Relaxed surfaces of In2Se3 (P-3m1)

Miller indices refer to the conventional cell with roughly a = 4.0 Å, c = 9.9 Å. A slab's termination, or an adsorbate's site, needn't be the most stable one. Unless it was free, the lattice is the bulk crystal's, which may come from another functional.

A (0001) slab with O added as an adsorbate (6 In, 1 O and 9 Se atoms), relaxed in RPBE with the first 9 atoms held:
16
Lattice="0 6.7813 0 -5.8728 3.3906 0 0 0 20.8082" pbc="T T F"
Se -3.915 2.26 5.811
Se 0 2.26 5.811
Se -1.958 5.651 5.811
In -1.958 1.13 7.224
In -3.915 4.521 7.224
In 0 4.521 7.224
Se 0 0 9.154
Se -1.958 3.391 9.154
Se -3.915 6.781 9.154
In -4.136 2.392 11.088
In -1.952 5.393 11.097
In -5.644 5.785 11.1
Se -1.955 1.134 12.125
Se -3.911 4.52 12.674
Se -5.865 7.917 12.678
O -1.952 1.13 13.809

A (0001) slab with O added as an adsorbate (6 In, 1 O and 9 Se atoms), relaxed in RPBE with the first 9 atoms held:
16
Lattice="0 6.7813 0 -5.8728 3.3906 0 0 0 20.8082" pbc="T T F"
Se -3.915 2.26 5.811
Se 0 2.26 5.811
Se -1.958 5.651 5.811
In -1.958 1.13 7.224
In -3.915 4.521 7.224
In 0 4.521 7.224
Se 0 0 9.154
Se -1.958 3.391 9.154
Se -3.915 6.781 9.154
In -0.019 2.215 10.999
In -1.836 5.603 11.005
In -3.847 8.753 11.183
Se -0.049 4.395 12.517
Se -1.789 7.78 12.53
Se -3.864 5.055 12.699
O -3.85 3.3 12.846

A (0001) slab with CO added as an adsorbate (1 C, 6 In, 1 O and 9 Se atoms), relaxed in RPBE with the first 9 atoms held:
17
Lattice="0 6.7813 0 -5.8728 3.3906 0 0 0 20.8082" pbc="T T F"
Se -3.915 2.26 5.811
Se 0 2.26 5.811
Se -1.958 5.651 5.811
In -1.958 1.13 7.224
In -3.915 4.521 7.224
In 0 4.521 7.224
Se 0 0 9.154
Se -1.958 3.391 9.154
Se -3.915 6.781 9.154
In -1.955 5.649 11.086
In -5.87 5.65 11.085
In -3.914 9.04 11.087
Se -1.955 1.129 12.496
Se -3.913 4.52 12.497
Se -5.871 7.909 12.497
C -0.045 0.173 16.661
O -0.6 0.878 17.364

A (0001) slab (4 In and 6 Se atoms), relaxed in r2SCAN+rVV10 with the first 4 atoms held:
10
Lattice="3.9552 0 0 -1.9776 3.4253 0 0 0 30.2622" pbc="T T F"
In 0 2.284 12.217
Se 1.978 1.142 13.546
Se 0 2.284 16.717
In 1.978 1.142 18.046
Se 0 2.284 7.17
In 1.978 1.142 8.499
Se 0 0 10.358
Se 0 0 19.904
In 0 2.284 21.763
Se 1.978 1.142 23.092
